Crystal record: Ra2ScBiO6 (Fm-3m)

This crystal was built from Ra2LaBiO6 (C2/m; itself a constructed crystal) by replacing La by Sc.

We optimised the atoms and lattice with plane-wave PBEsol in our DFT code, keeping the symmetry. We then ran the hybrid HSE06 (our DFT code) and the hybrid r2SCANh+SOC (our DFT code) on the result. For comparison we relaxed it with the machine-learned potential PET-MAD-S 1.6.

Computing times, on virtual CPUs of a shared AMD EPYC server
Method | k-points | One run
PBEsol (our DFT code) | 5×5×5 | 55 s on 1 CPU
r2SCAN (our DFT code) | 5×5×5 | 41 s on 1 CPU
v2-sregTM (VASP) | 5×5×5 | not given
HSE06 (our DFT code) | 3×3×3 | 68 s on 1 CPU
r2SCANh+SOC (our DFT code) | 3×3×3 | 4.1 min on 4 CPUs
HSE06+BSE (VASP) | 5×5×5 | not given
PET-MAD-S 1.6 | n/a | under 1 s on 1 CPU
One run is the wall time to compute the 10-atom cell from scratch, at fixed geometry with those k-points, plus any analysis of its bands, orbitals and charges, which differs between methods. The time of a method with +BSE in its name includes its semilocal bands and screening, but not the run whose gap it borrows.

r2SCANh is a global hybrid on r2SCAN.

The crystal is cubic (Fm-3m). Its primitive cell in extended XYZ format, in Å:
10
Lattice="5.1653 -2.9821 0.0123 5.1653 2.9821 0.0123 -3.4551 0 4.8617" pbc="T T T"
O 1.714 0 1.218
O 5.161 0 3.668
O 4.304 -1.495 1.224
O 2.571 1.495 3.662
O 2.571 -1.495 3.662
O 4.304 1.495 1.224
Sc 0 0 0
Bi 3.438 0 2.443
Ra -0.009 0 3.652
Ra 6.884 0 1.234

Sc has 6 O at 2.10 Å; Bi has 6 O at 2.11 Å.

Band gap (eV): PBEsol gives 1.69, HSE06 gives 3.21, r2SCANh+SOC gives 3.03
Formation energy (eV/atom): PBEsol gives −2.447
Volume per atom (Å³): PBEsol gives 15.00, PET-MAD-S 1.6 gives 15.37
Mean static permittivity: PBEsol gives 27.1
Bulk modulus (GPa): PBEsol gives 132, PET-MAD-S 1.6 gives 122
Long-wavelength refractive index: PBEsol gives 2.31
Shear modulus (GPa): PBEsol gives 84, PET-MAD-S 1.6 gives 82
Debye temperature from elasticity (K): PBEsol gives 411, PET-MAD-S 1.6 gives 407
Highest TO phonon at Γ (cm⁻¹): PBEsol gives 668, PET-MAD-S 1.6 gives 643

In PBEsol the gap is direct; the valence edge is mainly O p; the conduction edge is mainly O p and Bi s. Excitons were added by the Bethe-Salpeter equation (HSE06+BSE, in VASP), on r2SCAN bands moved rigidly to the gap of HSE06. In tests, such excitons' binding energies lay 10 to 90% above those of published calculations. The ions are held still. In a polar crystal their screening weakens the real binding, at times severalfold if it is well under 1 eV. The equation's k-mesh and limited bands can put its refractive index 5% off, or 10% near the absorption edge. HSE06's gap is often 1 to 3 eV too narrow in a wide-gap crystal, and about 1 eV in a thin film, which puts the excitons too low by as much, and an index up to 15% too high. In HSE06+BSE, the lowest direct exciton's binding energy is 0.58 eV and the mean refractive index at 589 nm is 2.34. The binding energy counts from the smallest direct gap, and that exciton is dark or weak.

At 0 K, PBEsol finds no imaginary vibration at the zone centre.